Relaxed structures from a DFT study of gaseous PCl2(NCO); name: dichloro(isocyanato)phosphine

They can include metastable forms and fragments. An ion may have rearranged or come apart. Learned potentials proposed many of the starting structures.

The neutral form of PCl2(NCO) (1 C, 2 Cl, 1 N, 1 O and 1 P atoms, singlet), relaxed in ωB97X-D3(BJ):
6
pbc="F F F"
P 0.209 -0.638 -0.98
Cl 0.966 0.779 -2.239
Cl -1.753 -0.613 -1.56
O 0.285 0.04 2.759
C 0.199 0.128 1.606
N 0.093 0.304 0.415

The cation of PCl2(NCO) (1 C, 2 Cl, 1 N, 1 O and 1 P atoms, charge +1, doublet), relaxed in ωB97X-D3(BJ):
6
pbc="F F F"
P 0.093 -0.459 -0.951
Cl 1.112 0.626 -2.206
Cl -1.653 -0.894 -1.694
O 0.353 0.198 2.767
C 0.165 0.219 1.644
N -0.07 0.31 0.441

The anion of PCl2(NCO) (1 C, 2 Cl, 1 N, 1 O and 1 P atoms, charge -1, doublet), relaxed in ωB97X-D3(BJ):
6
pbc="F F F"
P 1.058 0.713 -0.505
Cl 0.233 2.673 -1.353
Cl 1.934 -1.394 0.403
O -1.668 -1.541 1.005
C -1.045 -0.692 0.493
N -0.512 0.241 -0.044

The neutral form of PCl(NCO) (1 C, 1 Cl, 1 N, 1 O and 1 P atoms, doublet), relaxed in ωB97X-D3(BJ):
5
pbc="F F F"
P 0.394 0.397 -1.615
Cl -1.619 0.025 -1.543
O 0 -0.429 2.117
C 0.38 -0.147 1.058
N 0.844 0.154 -0.017

The cation of PCl(NCO) (1 C, 1 Cl, 1 N, 1 O and 1 P atoms, charge +1, singlet), relaxed in ωB97X-D3(BJ):
5
pbc="F F F"
P 0.206 0.405 -1.576
Cl -1.659 -0.19 -1.567
O 0.26 -0.381 2.153
C 0.453 -0.088 1.075
N 0.739 0.253 -0.085

The anion of PCl(NCO) (1 C, 1 Cl, 1 N, 1 O and 1 P atoms, charge -1, singlet), relaxed in ωB97X-D3(BJ):
5
pbc="F F F"
P -1.281 1.199 0.138
Cl -1.329 0.459 2.166
O 1.75 -1.283 -1.101
C 0.865 -0.552 -0.759
N -0.005 0.177 -0.444
